Relaxed point defects in Nb3Te (Pm-3n)

Each is one defect in a periodic cell, named by the atoms that it adds and removes. Nearby atoms may have rearranged, and its site needn't be the most stable one. Unless it was free, the lattice is the bulk crystal's, which may come from another functional.

One interstitial O atom (Nb12OTe4), relaxed in r2SCAN with the lattice free:
17
Lattice="5.2684 5.4913 0 5.2683 0 5.2683 5.2683 -0.0001 -5.2683" pbc="T T T"
Te 5.237 0 -5.166
Te 7.845 2.689 -2.558
Nb 9.183 5.486 -2.558
Nb 11.827 5.486 -2.558
Nb 5.237 2.693 -1.235
Nb 10.505 2.947 -1.232
Te 5.237 0 0.051
Nb 2.602 1.344 0.076
Nb 7.871 1.344 0.076
Nb 7.871 4.09 0.076
Nb 13.139 4.09 0.076
Nb 10.505 2.693 1.388
Nb 5.237 2.947 1.385
O 5.237 1.344 2.711
Te 7.897 2.689 2.711
Nb 9.18 5.233 2.711
Nb 11.83 5.233 2.711
